Relaxed structures from a DFT study of the reaction O-Hf(NMe2)3* + H2O → O-Hf(NMe2)2(OH)* + HNMe2 (co-reactant's ligand exchange; following O-H* + Hf(NMe2)4 → O-Hf(NMe2)3* + HNMe2; the grafted Hf is bonded to two O and one OH of the surface) on hydroxylated monoclinic HfO2(001), with 7.6 bridging OH per nm²

They can include metastable forms and reference structures, such as a clean host or a free molecule. Learned potentials proposed many of the starting structures, and made any amorphous part.

A slab (C4H28Hf33N2O73), relaxed in r2SCAN+rVV10 with the first 36 atoms held:
140
Lattice="10.179 0 0 0 10.3684 0 0 0 30" pbc="T T F"
H 3.292 1.962 6
H 8.381 1.962 6.001
H 3.289 7.146 6
H 8.379 7.145 6
O 3.831 1.323 6.473
O 8.92 1.324 6.473
O 3.829 6.508 6.472
O 8.919 6.507 6.472
H 0.565 0.193 6.641
H 5.654 0.192 6.641
H 0.564 5.377 6.64
H 5.653 5.374 6.643
O 4.339 3.886 6.775
O 9.429 3.885 6.775
O 4.34 9.07 6.774
O 9.429 9.07 6.774
O 1.188 0.791 7.1
O 6.277 0.791 7.099
O 1.187 5.975 7.099
O 6.276 5.973 7.1
Hf 2.993 4.966 7.691
Hf 8.083 4.966 7.691
Hf 2.994 10.15 7.691
Hf 8.083 10.15 7.691
Hf 5.069 2.406 7.925
Hf 10.158 2.406 7.924
Hf 5.069 7.59 7.924
Hf 10.158 7.59 7.924
O 1.733 3.438 8.218
O 6.823 3.437 8.218
O 1.733 8.621 8.218
O 6.823 8.621 8.218
O 3.591 1.225 9.029
O 8.681 1.225 9.029
O 3.592 6.409 9.028
O 8.681 6.409 9.028
O 4.034 3.884 9.309
O 9.123 3.887 9.309
O 4.032 9.07 9.315
O 9.124 9.072 9.322
O 0.815 1.641 9.839
O 5.906 1.64 9.827
O 0.817 6.828 9.829
O 5.907 6.827 9.827
Hf 2.464 2.772 10.203
Hf 7.552 2.769 10.197
Hf 2.457 7.963 10.206
Hf 7.55 7.955 10.204
Hf 4.698 5.402 10.649
Hf 9.788 5.404 10.649
Hf 4.701 0.219 10.652
Hf 9.799 0.216 10.669
O 1.294 4.257 10.943
O 6.382 4.252 10.94
O 6.395 9.449 10.944
O 1.301 9.443 10.965
O 3.134 1.327 11.602
O 8.222 1.33 11.607
O 3.126 6.517 11.598
O 8.224 6.516 11.588
O 3.618 3.842 11.87
O 8.708 3.844 11.868
O 3.625 9.032 11.889
O 8.713 9.03 11.908
O 5.469 0.913 12.515
O 0.367 6.094 12.521
O 5.454 6.096 12.506
O 0.365 0.901 12.552
Hf 2.051 4.942 12.817
Hf 7.143 4.958 12.807
Hf 7.139 10.128 12.823
Hf 2.076 10.14 12.859
Hf 4.278 2.385 13.269
Hf 9.364 2.404 13.261
Hf 4.267 7.574 13.261
Hf 9.398 7.579 13.281
O 0.842 3.506 13.618
O 5.933 3.535 13.641
O 0.876 8.699 13.64
O 5.968 8.66 13.587
O 7.826 6.446 14.149
O 2.722 1.292 14.186
O 7.786 1.271 14.193
O 2.705 6.46 14.17
O 3.158 3.941 14.425
O 8.249 3.941 14.428
O 3.205 9.131 14.487
O 8.266 9.114 14.514
O 5.023 1.744 15.206
O 5.029 6.844 15.201
O 10.031 1.775 15.267
O 10.126 6.929 15.25
Hf 1.66 2.738 15.534
Hf 6.751 2.774 15.502
Hf 6.686 7.964 15.508
Hf 1.709 7.955 15.555
Hf 8.854 0.219 15.784
Hf 3.736 5.369 15.783
Hf 8.848 5.425 15.768
Hf 3.804 0.233 15.93
O 0.478 4.396 16.34
O 5.581 9.457 16.29
O 0.451 9.584 16.311
O 5.561 4.359 16.364
O 2.205 1.208 16.673
O 2.401 6.443 16.714
O 7.593 6.596 16.713
H 1.093 10.264 16.662
O 7.435 1.257 16.773
H 1.106 5.019 16.764
H 6.172 4.897 16.894
O 2.949 3.768 16.973
O 7.991 3.859 16.961
O 2.881 9.009 17.052
O 7.995 9.156 17.231
H 3.566 3.137 17.361
H 8.521 3.278 17.512
H 3.444 8.396 17.535
H 8.467 8.389 17.579
O 4.626 1.005 17.857
H 6.009 6.978 18.203
Hf 6.368 10.271 18.167
H 3.912 1.041 18.501
H 4.35 7.024 18.873
H 6.764 2.823 18.986
C 5.404 7.311 19.047
N 5.554 8.732 19.272
N 7.156 0.911 19.78
C 7.237 2.355 19.852
H 8.28 2.713 19.901
H 5.734 6.729 19.921
H 3.729 8.912 20.333
C 4.803 9.119 20.458
H 4.922 10.185 20.669
H 6.732 2.739 20.752
H 7.622 9.589 20.934
C 7.691 0.309 20.984
H 8.748 0.575 21.133
H 5.14 8.568 21.348
H 7.147 0.643 21.882

A slab (C4H28Hf33N2O73), relaxed in r2SCAN+rVV10 with the first 36 atoms held:
140
Lattice="10.179 0 0 0 10.3684 0 0 0 30" pbc="T T F"
H 3.292 1.962 6
H 8.381 1.962 6.001
H 3.289 7.146 6
H 8.379 7.145 6
O 3.831 1.323 6.473
O 8.92 1.324 6.473
O 3.829 6.508 6.472
O 8.919 6.507 6.472
H 0.565 0.193 6.641
H 5.654 0.192 6.641
H 0.564 5.377 6.64
H 5.653 5.374 6.643
O 4.339 3.886 6.775
O 9.429 3.885 6.775
O 4.34 9.07 6.774
O 9.429 9.07 6.774
O 1.188 0.791 7.1
O 6.277 0.791 7.099
O 1.187 5.975 7.099
O 6.276 5.973 7.1
Hf 2.993 4.966 7.691
Hf 8.083 4.966 7.691
Hf 2.994 10.15 7.691
Hf 8.083 10.15 7.691
Hf 5.069 2.406 7.925
Hf 10.158 2.406 7.924
Hf 5.069 7.59 7.924
Hf 10.158 7.59 7.924
O 1.733 3.438 8.218
O 6.823 3.437 8.218
O 1.733 8.621 8.218
O 6.823 8.621 8.218
O 3.591 1.225 9.029
O 8.681 1.225 9.029
O 3.592 6.409 9.028
O 8.681 6.409 9.028
O 4.034 3.884 9.309
O 9.123 3.887 9.309
O 4.033 9.07 9.315
O 9.124 9.072 9.321
O 0.815 1.643 9.84
O 5.907 1.639 9.827
O 0.816 6.83 9.831
O 5.908 6.825 9.826
Hf 2.464 2.773 10.203
Hf 7.552 2.769 10.197
Hf 2.456 7.963 10.206
Hf 7.551 7.955 10.204
Hf 4.698 5.403 10.649
Hf 9.788 5.404 10.649
Hf 4.7 0.219 10.652
Hf 9.8 0.215 10.668
O 1.295 4.258 10.942
O 6.381 4.25 10.942
O 6.393 9.447 10.944
O 1.303 9.445 10.964
O 3.133 1.327 11.603
O 8.223 1.33 11.604
O 3.127 6.517 11.597
O 8.223 6.515 11.59
O 3.618 3.841 11.871
O 8.707 3.845 11.869
O 3.626 9.033 11.89
O 8.713 9.029 11.906
O 5.469 0.914 12.514
O 0.366 6.092 12.522
O 5.455 6.099 12.505
O 0.363 0.899 12.555
Hf 2.052 4.942 12.816
Hf 7.141 4.956 12.809
Hf 7.139 10.129 12.82
Hf 2.077 10.14 12.861
Hf 4.277 2.382 13.27
Hf 9.365 2.406 13.259
Hf 4.268 7.575 13.262
Hf 9.396 7.578 13.28
O 0.845 3.506 13.616
O 5.93 3.535 13.643
O 0.88 8.692 13.633
O 5.964 8.667 13.593
O 2.721 1.292 14.188
O 7.788 1.273 14.185
O 7.822 6.446 14.154
O 2.705 6.461 14.168
O 3.159 3.941 14.426
O 8.249 3.942 14.431
O 3.206 9.133 14.491
O 8.266 9.113 14.505
O 5.022 1.737 15.209
O 5.034 6.84 15.193
O 10.033 1.781 15.267
O 10.121 6.929 15.252
Hf 1.662 2.738 15.534
Hf 6.75 2.772 15.506
Hf 1.706 7.955 15.55
Hf 6.694 7.955 15.507
Hf 8.857 0.221 15.773
Hf 3.737 5.368 15.781
Hf 8.844 5.424 15.776
Hf 3.807 0.23 15.941
O 0.477 4.398 16.34
O 5.576 9.435 16.317
O 0.457 9.59 16.293
O 5.561 4.362 16.366
O 2.214 1.211 16.678
O 2.403 6.444 16.713
O 7.588 6.594 16.724
H 1.096 10.266 16.652
O 7.43 1.25 16.755
H 1.106 5.022 16.761
H 6.17 4.903 16.897
O 2.949 3.771 16.974
O 7.987 3.854 16.966
O 2.866 9.008 17.054
O 8.018 9.157 17.209
H 3.558 3.137 17.37
H 8.51 3.27 17.519
H 8.461 8.369 17.55
H 3.379 8.375 17.563
H 5.217 7.293 17.774
O 4.649 0.999 17.874
Hf 6.387 10.241 18.162
H 3.934 0.992 18.519
C 5.215 7.367 18.865
H 6.683 2.774 19.165
H 5.866 6.564 19.241
H 4.193 7.145 19.214
N 5.651 8.678 19.301
N 7.329 0.849 19.711
H 8.359 2.704 19.74
C 7.348 2.284 19.881
H 9.264 0.552 20.516
H 8.222 9.487 20.504
C 8.228 0.202 20.644
C 5.478 8.762 20.745
H 7.028 2.577 20.892
H 4.429 8.576 21.02
H 5.754 9.749 21.113
H 6.085 8.013 21.274
H 7.949 0.402 21.691

A slab (C4H28Hf33N2O73), relaxed in r2SCAN+rVV10 with the first 36 atoms held:
140
Lattice="10.179 0 0 0 10.3684 0 0 0 30" pbc="T T F"
H 3.292 1.962 6
H 8.381 1.962 6.001
H 3.289 7.146 6
H 8.379 7.145 6
O 3.831 1.323 6.473
O 8.92 1.324 6.473
O 3.829 6.508 6.472
O 8.919 6.507 6.472
H 0.565 0.193 6.641
H 5.654 0.192 6.641
H 0.564 5.377 6.64
H 5.653 5.374 6.643
O 4.339 3.886 6.775
O 9.429 3.885 6.775
O 4.34 9.07 6.774
O 9.429 9.07 6.774
O 1.188 0.791 7.1
O 6.277 0.791 7.099
O 1.187 5.975 7.099
O 6.276 5.973 7.1
Hf 2.993 4.966 7.691
Hf 8.083 4.966 7.691
Hf 2.994 10.15 7.691
Hf 8.083 10.15 7.691
Hf 5.069 2.406 7.925
Hf 10.158 2.406 7.924
Hf 5.069 7.59 7.924
Hf 10.158 7.59 7.924
O 1.733 3.438 8.218
O 6.823 3.437 8.218
O 1.733 8.621 8.218
O 6.823 8.621 8.218
O 3.591 1.225 9.029
O 8.681 1.225 9.029
O 3.592 6.409 9.028
O 8.681 6.409 9.028
O 4.034 3.884 9.309
O 9.123 3.887 9.31
O 4.033 9.071 9.315
O 9.125 9.072 9.32
O 0.814 1.645 9.841
O 5.906 1.64 9.828
O 0.815 6.831 9.832
O 5.908 6.825 9.828
Hf 2.465 2.772 10.204
Hf 7.552 2.769 10.197
Hf 2.457 7.963 10.206
Hf 7.551 7.955 10.203
Hf 9.789 5.404 10.65
Hf 4.699 0.22 10.653
Hf 9.8 0.216 10.667
Hf 4.699 5.402 10.65
O 6.381 4.25 10.945
O 1.298 4.261 10.938
O 6.392 9.448 10.941
O 1.307 9.45 10.959
O 3.132 1.326 11.604
O 8.224 1.332 11.601
O 3.128 6.517 11.597
O 8.221 6.515 11.593
O 3.62 3.838 11.873
O 8.707 3.847 11.871
O 3.626 9.033 11.889
O 8.713 9.028 11.899
O 5.467 0.913 12.517
O 0.365 6.087 12.521
O 5.453 6.095 12.51
O 0.36 0.896 12.556
Hf 2.055 4.943 12.813
Hf 7.139 4.953 12.814
Hf 7.14 10.129 12.816
Hf 2.077 10.141 12.86
Hf 4.277 2.38 13.276
Hf 9.369 2.41 13.257
Hf 4.271 7.578 13.262
Hf 9.391 7.573 13.275
O 0.851 3.507 13.61
O 5.933 3.528 13.648
O 0.882 8.681 13.616
O 5.963 8.669 13.591
O 2.721 1.291 14.19
O 7.79 1.274 14.177
O 7.814 6.445 14.16
O 2.708 6.459 14.167
O 3.163 3.942 14.429
O 8.251 3.943 14.438
O 3.205 9.132 14.49
O 8.266 9.109 14.492
O 5.02 1.738 15.228
O 5.031 6.852 15.203
O 10.115 6.928 15.246
O 10.038 1.794 15.26
Hf 1.664 2.745 15.534
Hf 6.754 2.771 15.512
Hf 1.703 7.947 15.535
Hf 6.695 7.961 15.511
Hf 8.873 0.22 15.747
Hf 3.738 5.373 15.782
Hf 8.837 5.429 15.785
Hf 3.804 0.221 15.948
O 0.471 4.403 16.338
O 5.592 9.452 16.318
O 0.474 9.601 16.253
O 5.559 4.363 16.358
H 1.109 10.272 16.625
O 2.217 1.224 16.683
O 7.461 1.25 16.748
O 2.396 6.442 16.711
O 7.594 6.619 16.735
H 1.101 5.03 16.755
H 6.159 4.89 16.913
O 2.943 3.784 16.98
O 7.975 3.863 16.979
O 2.841 9.001 17.038
O 8.066 9.197 17.197
H 3.549 3.148 17.375
H 8.492 3.279 17.54
H 8.454 8.381 17.54
H 3.269 8.377 17.628
H 4.896 7.552 17.844
O 4.596 0.874 17.91
Hf 6.422 10.265 18.152
H 3.875 0.977 18.536
H 9.156 1.489 18.806
C 5.2 7.46 18.891
H 5.797 6.537 18.969
N 5.96 8.62 19.317
H 4.294 7.311 19.5
N 7.284 1.034 19.639
C 8.539 1.743 19.674
H 8.397 2.837 19.689
H 9.128 1.491 20.569
C 6.494 8.358 20.644
H 7.102 7.44 20.65
H 5.517 0.827 20.768
C 6.469 1.37 20.79
H 6.24 2.446 20.825
H 7.121 9.183 20.979
H 5.689 8.211 21.381
H 6.964 1.11 21.739

A slab (C4H28Hf33N2O73), relaxed in r2SCAN+rVV10 with the first 36 atoms held:
140
Lattice="10.179 0 0 0 10.3684 0 0 0 30" pbc="T T F"
H 3.292 1.962 6
H 8.381 1.962 6.001
H 3.289 7.146 6
H 8.379 7.145 6
O 3.831 1.323 6.473
O 8.92 1.324 6.473
O 3.829 6.508 6.472
O 8.919 6.507 6.472
H 0.565 0.193 6.641
H 5.654 0.192 6.641
H 0.564 5.377 6.64
H 5.653 5.374 6.643
O 4.339 3.886 6.775
O 9.429 3.885 6.775
O 4.34 9.07 6.774
O 9.429 9.07 6.774
O 1.188 0.791 7.1
O 6.277 0.791 7.099
O 1.187 5.975 7.099
O 6.276 5.973 7.1
Hf 2.993 4.966 7.691
Hf 8.083 4.966 7.691
Hf 2.994 10.15 7.691
Hf 8.083 10.15 7.691
Hf 5.069 2.406 7.925
Hf 10.158 2.406 7.924
Hf 5.069 7.59 7.924
Hf 10.158 7.59 7.924
O 1.733 3.438 8.218
O 6.823 3.437 8.218
O 1.733 8.621 8.218
O 6.823 8.621 8.218
O 3.591 1.225 9.029
O 8.681 1.225 9.029
O 3.592 6.409 9.028
O 8.681 6.409 9.028
O 4.034 3.884 9.309
O 9.123 3.887 9.31
O 4.033 9.07 9.315
O 9.125 9.072 9.32
O 0.814 1.645 9.842
O 5.906 1.639 9.828
O 0.814 6.831 9.832
O 5.908 6.825 9.827
Hf 2.465 2.772 10.203
Hf 7.552 2.768 10.198
Hf 2.457 7.963 10.206
Hf 7.551 7.955 10.203
Hf 9.788 5.404 10.649
Hf 4.7 0.219 10.653
Hf 9.8 0.215 10.667
Hf 4.699 5.401 10.65
O 6.38 4.248 10.946
O 1.298 4.26 10.939
O 6.392 9.448 10.942
O 1.306 9.45 10.958
O 3.132 1.326 11.604
O 8.224 1.331 11.602
O 3.128 6.517 11.596
O 8.222 6.514 11.592
O 3.62 3.837 11.873
O 8.706 3.846 11.871
O 3.626 9.033 11.888
O 8.713 9.027 11.9
O 5.468 0.914 12.517
O 0.365 6.086 12.521
O 5.454 6.095 12.509
O 0.361 0.895 12.557
Hf 2.054 4.942 12.814
Hf 7.139 4.952 12.814
Hf 7.14 10.128 12.817
Hf 2.077 10.14 12.859
Hf 4.277 2.38 13.276
Hf 9.368 2.41 13.258
Hf 4.27 7.577 13.261
Hf 9.391 7.572 13.275
O 0.851 3.505 13.61
O 0.884 8.679 13.615
O 5.963 8.669 13.592
O 5.932 3.53 13.65
O 2.722 1.29 14.191
O 7.79 1.273 14.178
O 7.816 6.443 14.159
O 2.709 6.459 14.167
O 3.162 3.942 14.43
O 8.251 3.941 14.439
O 3.207 9.132 14.489
O 8.266 9.107 14.493
O 5.022 1.735 15.228
O 5.031 6.85 15.202
O 10.118 6.926 15.245
O 10.039 1.793 15.26
Hf 1.663 2.745 15.535
Hf 6.755 2.771 15.512
Hf 1.705 7.946 15.534
Hf 6.692 7.96 15.51
Hf 8.874 0.218 15.748
Hf 3.738 5.371 15.783
Hf 8.836 5.431 15.785
Hf 3.805 0.221 15.947
O 0.477 9.602 16.249
O 0.47 4.403 16.338
O 5.596 9.451 16.322
O 5.555 4.357 16.363
H 1.112 10.274 16.622
O 2.218 1.224 16.682
O 7.462 1.252 16.75
O 2.396 6.44 16.712
O 7.598 6.626 16.735
H 1.1 5.029 16.756
H 6.154 4.87 16.932
O 2.941 3.782 16.981
O 7.97 3.867 16.98
O 2.843 8.997 17.035
O 8.077 9.206 17.207
H 3.55 3.147 17.373
H 8.484 3.287 17.548
H 8.458 8.386 17.546
H 3.265 8.377 17.633
O 4.595 0.869 17.91
H 4.892 7.565 17.863
Hf 6.427 10.269 18.154
H 3.877 0.986 18.537
H 9.143 1.529 18.812
C 5.211 7.467 18.905
H 5.809 6.544 18.968
N 5.976 8.625 19.324
H 4.314 7.315 19.526
N 7.278 1.043 19.643
C 8.526 1.764 19.685
H 8.374 2.857 19.716
H 9.12 1.504 20.574
H 7.157 7.449 20.625
C 6.537 8.358 20.639
H 5.524 0.792 20.78
C 6.461 1.359 20.798
H 6.204 2.429 20.835
H 7.162 9.186 20.969
H 5.749 8.194 21.389
H 6.967 1.112 21.744

A slab (C4H28Hf33N2O73), relaxed in r2SCAN+rVV10 with the first 36 atoms held:
140
Lattice="10.179 0 0 0 10.3684 0 0 0 30" pbc="T T F"
H 3.292 1.962 6
H 8.381 1.962 6.001
H 3.289 7.146 6
H 8.379 7.145 6
O 3.831 1.323 6.473
O 8.92 1.324 6.473
O 3.829 6.508 6.472
O 8.919 6.507 6.472
H 0.565 0.193 6.641
H 5.654 0.192 6.641
H 0.564 5.377 6.64
H 5.653 5.374 6.643
O 4.339 3.886 6.775
O 9.429 3.885 6.775
O 4.34 9.07 6.774
O 9.429 9.07 6.774
O 1.188 0.791 7.1
O 6.277 0.791 7.099
O 1.187 5.975 7.099
O 6.276 5.973 7.1
Hf 2.993 4.966 7.691
Hf 8.083 4.966 7.691
Hf 2.994 10.15 7.691
Hf 8.083 10.15 7.691
Hf 5.069 2.406 7.925
Hf 10.158 2.406 7.924
Hf 5.069 7.59 7.924
Hf 10.158 7.59 7.924
O 1.733 3.438 8.218
O 6.823 3.437 8.218
O 1.733 8.621 8.218
O 6.823 8.621 8.218
O 3.591 1.225 9.029
O 8.681 1.225 9.029
O 3.592 6.409 9.028
O 8.681 6.409 9.028
O 4.034 3.886 9.306
O 9.124 3.887 9.304
O 4.034 9.07 9.323
O 9.122 9.07 9.322
O 0.815 1.641 9.84
O 5.909 1.632 9.831
O 0.816 6.83 9.83
O 5.906 6.825 9.823
Hf 2.466 2.77 10.198
Hf 7.554 2.767 10.194
Hf 2.455 7.964 10.212
Hf 7.547 7.956 10.207
Hf 4.69 5.408 10.647
Hf 9.786 5.406 10.645
Hf 4.712 0.212 10.663
Hf 9.803 0.21 10.667
O 1.289 4.257 10.939
O 6.376 4.255 10.932
O 1.306 9.443 10.97
O 6.39 9.429 10.977
O 3.139 1.318 11.595
O 8.223 1.323 11.6
O 3.124 6.518 11.597
O 8.215 6.51 11.585
O 8.703 3.837 11.847
O 3.607 3.834 11.861
O 3.627 9.035 11.912
O 8.717 9.024 11.907
O 5.468 0.905 12.535
O 0.356 6.096 12.524
O 5.458 6.119 12.502
O 0.361 0.889 12.55
Hf 2.043 4.946 12.808
Hf 7.137 4.963 12.781
Hf 2.08 10.141 12.879
Hf 7.16 10.135 12.856
Hf 9.37 2.401 13.24
Hf 4.237 2.36 13.255
Hf 4.278 7.59 13.283
Hf 9.397 7.595 13.289
O 0.828 3.527 13.624
O 5.901 3.527 13.606
O 0.906 8.668 13.639
O 5.961 8.695 13.665
O 2.655 1.323 14.149
O 7.831 6.457 14.142
O 7.811 1.307 14.181
O 2.704 6.465 14.164
O 3.154 3.939 14.406
O 8.232 3.954 14.376
O 3.231 9.156 14.547
O 8.295 9.153 14.506
O 4.944 1.726 15.241
O 5.025 6.829 15.194
O 10.061 1.777 15.261
O 10.096 6.919 15.289
Hf 6.696 2.784 15.427
Hf 1.699 2.701 15.514
Hf 1.708 7.929 15.541
Hf 6.747 7.858 15.502
Hf 8.865 5.334 15.755
Hf 3.744 5.352 15.761
Hf 8.915 0.264 15.858
Hf 3.878 0.167 16.096
O 0.49 4.363 16.343
O 5.574 4.387 16.331
O 0.49 9.558 16.285
O 7.177 1.181 16.594
O 5.604 9.249 16.557
O 2.285 1.179 16.697
H 6.229 5.044 16.679
O 7.46 6.331 16.685
O 2.424 6.426 16.718
H 1.126 10.22 16.666
H 1.119 4.982 16.768
O 8.037 3.682 16.891
O 2.931 3.767 16.941
O 8.017 8.819 17.006
O 2.846 8.93 17.095
H 8.59 3.055 17.37
H 8.666 8.259 17.441
H 3.46 3.156 17.457
H 3.336 8.196 17.475
O 8.903 0.632 18.041
H 5.344 2.747 17.991
Hf 6.74 10.207 18.018
N 4.742 0.717 18.286
H 9.568 0.17 18.564
C 4.907 2.097 18.75
H 3.944 2.523 19.072
H 5.95 7.888 19.192
H 3.976 9.318 19.194
C 3.965 0.029 19.331
H 2.917 0.353 19.307
H 5.553 2.152 19.644
N 7.072 9.526 19.915
C 6.47 8.221 20.106
H 4.383 0.245 20.323
H 7.224 7.45 20.323
H 8.325 0.543 20.847
H 5.726 8.209 20.916
C 7.862 9.943 21.046
H 8.663 9.223 21.273
H 7.254 10.042 21.957
